Relaxed structures: Fm-3m LiBr(100) on Fd-3m Si(100)

5 cells of LiBr(100) on 5 of Si(100), with [03-1] along [01-3]; the film is strained by −0.2% and −0.2% in the plane and +0.4% along its normal. The learned potential PET-MAD placed the film on the substrate, for up to three pairs of terminations. DFT then relaxed up to 6 Å on each side of the interface, with the rest of the substrate held and the rest of the film rigid, and the same atoms of each slab alone.

The interface (35 Br, 10 H, 35 Li and 85 Si atoms), relaxed in r2SCAN+rVV10:
165
Lattice="3.8403 7.6806 0 -7.6806 3.8403 0 0 0 56" pbc="T T F"
H -1.918 1.659 6.946
H -5.758 5.5 6.946
H -1.918 5.5 6.946
H 1.923 5.5 6.946
H -1.918 9.34 6.946
H -5.766 3.691 8.096
H -1.926 3.691 8.096
H -5.766 7.531 8.096
H -1.926 7.531 8.096
H 1.915 7.531 8.096
Si -1.92 2.223 8.319
Si -5.761 6.063 8.319
Si -1.92 6.063 8.319
Si 1.92 6.063 8.319
Si -1.92 9.904 8.319
Si -0.001 1.895 9.611
Si -3.842 5.736 9.611
Si -0.001 5.736 9.611
Si -3.842 9.576 9.611
Si -0.001 9.576 9.611
Si -3.84 3.818 10.967
Si 0 3.818 10.967
Si -3.84 7.658 10.967
Si 0 7.658 10.967
Si -3.84 11.498 10.967
Si -5.761 3.842 12.323
Si -1.921 3.842 12.323
Si 1.92 3.842 12.323
Si -1.921 7.683 12.323
Si 1.92 7.683 12.323
Si -1.92 1.92 13.678
Si -5.76 5.76 13.678
Si -1.92 5.76 13.678
Si 1.92 5.76 13.678
Si -1.92 9.601 13.678
Si -3.84 1.92 15.035
Si 0 1.92 15.035
Si -3.84 5.76 15.035
Si 0 5.76 15.035
Si -3.84 9.601 15.035
Si 0 0 16.393
Si -3.84 3.84 16.393
Si 0 3.84 16.393
Si -3.84 7.681 16.393
Si 0 7.681 16.393
Si -5.76 3.84 17.751
Si -1.92 3.84 17.751
Si 1.92 3.84 17.751
Si -1.92 7.681 17.751
Si 1.92 7.681 17.751
Si -1.92 1.92 19.109
Si -5.76 5.76 19.109
Si -1.92 5.76 19.109
Si 1.92 5.76 19.109
Si -1.92 9.601 19.109
Si -3.84 1.92 20.466
Si 0 1.92 20.466
Si -3.84 5.76 20.466
Si 0 5.76 20.466
Si -3.84 9.601 20.466
Si 0 0 21.824
Si -3.84 3.84 21.824
Si 0 3.84 21.824
Si -3.84 7.681 21.824
Si 0 7.681 21.824
Si -5.76 3.84 23.182
Si -1.92 3.84 23.182
Si 1.92 3.84 23.182
Si -1.92 7.681 23.182
Si 1.92 7.681 23.182
Si -1.92 1.92 24.54
Si -5.76 5.76 24.54
Si -1.92 5.76 24.54
Si 1.92 5.76 24.54
Si -1.92 9.601 24.54
Si -0.007 1.859 25.878
Si -3.841 2.002 25.886
Si -0.001 5.802 25.899
Si -3.846 9.515 25.884
Si -3.832 5.768 25.952
Si 0.042 3.819 27.169
Si 0.023 7.793 27.234
Si -3.842 11.414 27.202
Si -3.835 3.86 27.354
Si -3.865 7.663 27.359
Si -5.842 3.829 28.633
Si 1.939 7.655 28.596
Si -1.829 3.807 28.666
Si 1.834 3.782 28.667
Si -1.901 7.808 28.684
Si -0.867 5.822 29.348
Si -0.963 1.857 29.7
Si 1.383 5.766 29.893
Si -6.281 5.706 29.992
Si -1.286 9.697 29.955
Br -1.629 1.68 32.097
Br -3.124 9.984 32.288
Li 1.765 6.384 32.512
Li -0.432 9.693 32.517
Li -6.274 5.128 32.572
Br -3.734 4.678 32.74
Br -0.845 6.992 32.795
Li -1.116 4.392 32.915
Li -3.517 7.342 32.861
Br 1.489 3.874 32.987
Li -3.869 4.644 35.388
Br -6.578 4.976 35.393
Br 1.934 6.649 35.391
Li -0.771 6.994 35.417
Br -0.379 9.657 35.391
Li 1.524 3.89 35.512
Br -1.186 4.223 35.512
Br -3.464 7.375 35.507
Li -3.083 10.037 35.467
Li -1.549 1.562 35.619
Br -1.562 1.573 38.185
Br 1.511 3.878 38.185
Li -1.178 4.261 38.185
Br -3.866 4.646 38.185
Li -6.554 5.029 38.185
Li 1.895 6.566 38.185
Br -0.794 6.95 38.185
Li -3.482 7.334 38.185
Li -0.409 9.638 38.185
Br -3.098 10.022 38.185
Li -1.562 1.573 40.915
Li 1.511 3.878 40.915
Br -1.178 4.261 40.915
Li -3.866 4.646 40.915
Br -6.554 5.029 40.915
Br 1.895 6.566 40.915
Li -0.794 6.95 40.915
Br -3.482 7.334 40.915
Br -0.409 9.638 40.915
Li -3.098 10.022 40.915
Br -1.562 1.573 43.645
Br 1.511 3.878 43.645
Li -1.178 4.261 43.645
Br -3.866 4.646 43.645
Li -6.554 5.029 43.645
Li 1.895 6.566 43.645
Br -0.794 6.95 43.645
Li -3.482 7.334 43.645
Li -0.409 9.638 43.645
Br -3.098 10.022 43.645
Br -1.175 4.259 46.331
Br -6.552 5.027 46.331
Br 1.897 6.563 46.331
Br -3.479 7.331 46.331
Br -0.407 9.635 46.331
Li -1.548 1.58 46.414
Li 1.524 3.884 46.414
Li -3.852 4.652 46.414
Li -0.78 6.956 46.414
Li -3.084 10.028 46.414
Li -1.177 4.264 48.895
Li -6.553 5.032 48.895
Li 1.895 6.569 48.895
Li -3.481 7.337 48.895
Li -0.409 9.641 48.895
Br -1.561 1.571 49.13
Br 1.511 3.876 49.13
Br -3.865 4.644 49.13
Br -0.793 6.948 49.13
Br -3.097 10.02 49.13

The strained slab of Fm-3m LiBr(100) alone (35 Br and 35 Li atoms), relaxed in r2SCAN+rVV10:
70
Lattice="3.8403 7.6806 0 -7.6806 3.8403 0 0 0 30.24" pbc="T T F"
Br -1.577 1.538 6.903
Br 1.498 3.845 6.903
Br -3.88 4.609 6.906
Br -0.816 6.912 6.906
Br -3.109 9.988 6.902
Li -1.192 4.226 7.148
Li -6.565 4.994 7.144
Li 1.887 6.535 7.144
Li -3.481 7.3 7.146
Li -0.416 9.61 7.146
Li -1.579 1.543 9.62
Li 1.496 3.851 9.601
Li -3.881 4.614 9.604
Li -0.812 6.923 9.61
Li -3.114 9.997 9.603
Br -1.191 4.226 9.707
Br -6.567 4.992 9.706
Br 1.881 6.53 9.704
Br -3.496 7.301 9.706
Br -0.421 9.603 9.706
Br -1.577 1.54 12.393
Br 1.495 3.844 12.393
Li -1.193 4.228 12.393
Br -3.881 4.612 12.393
Li -6.569 4.996 12.393
Li 1.879 6.532 12.393
Br -0.809 6.916 12.393
Li -3.497 7.3 12.393
Li -0.425 9.604 12.393
Br -3.113 9.988 12.393
Li -1.577 1.54 15.123
Li 1.495 3.844 15.123
Br -1.193 4.228 15.123
Li -3.881 4.612 15.123
Br -6.569 4.996 15.123
Br 1.879 6.532 15.123
Li -0.809 6.916 15.123
Br -3.497 7.3 15.123
Br -0.425 9.604 15.123
Li -3.113 9.988 15.123
Br -1.577 1.54 17.853
Br 1.495 3.844 17.853
Li -1.193 4.228 17.853
Br -3.881 4.612 17.853
Li -6.569 4.996 17.853
Li 1.879 6.532 17.853
Br -0.809 6.916 17.853
Li -3.497 7.3 17.853
Li -0.425 9.604 17.853
Br -3.113 9.988 17.853
Br -1.191 4.225 20.539
Br -6.567 4.993 20.539
Br 1.882 6.529 20.539
Br -3.495 7.297 20.539
Br -0.423 9.601 20.539
Li -1.564 1.546 20.622
Li 1.509 3.85 20.622
Li -3.868 4.618 20.622
Li -0.796 6.922 20.622
Li -3.1 9.995 20.622
Li -1.192 4.231 23.103
Li -6.569 4.999 23.103
Li 1.88 6.535 23.103
Li -3.496 7.303 23.103
Li -0.424 9.607 23.103
Br -1.577 1.538 23.338
Br 1.496 3.842 23.338
Br -3.881 4.61 23.338
Br -0.809 6.914 23.338
Br -3.113 9.986 23.338
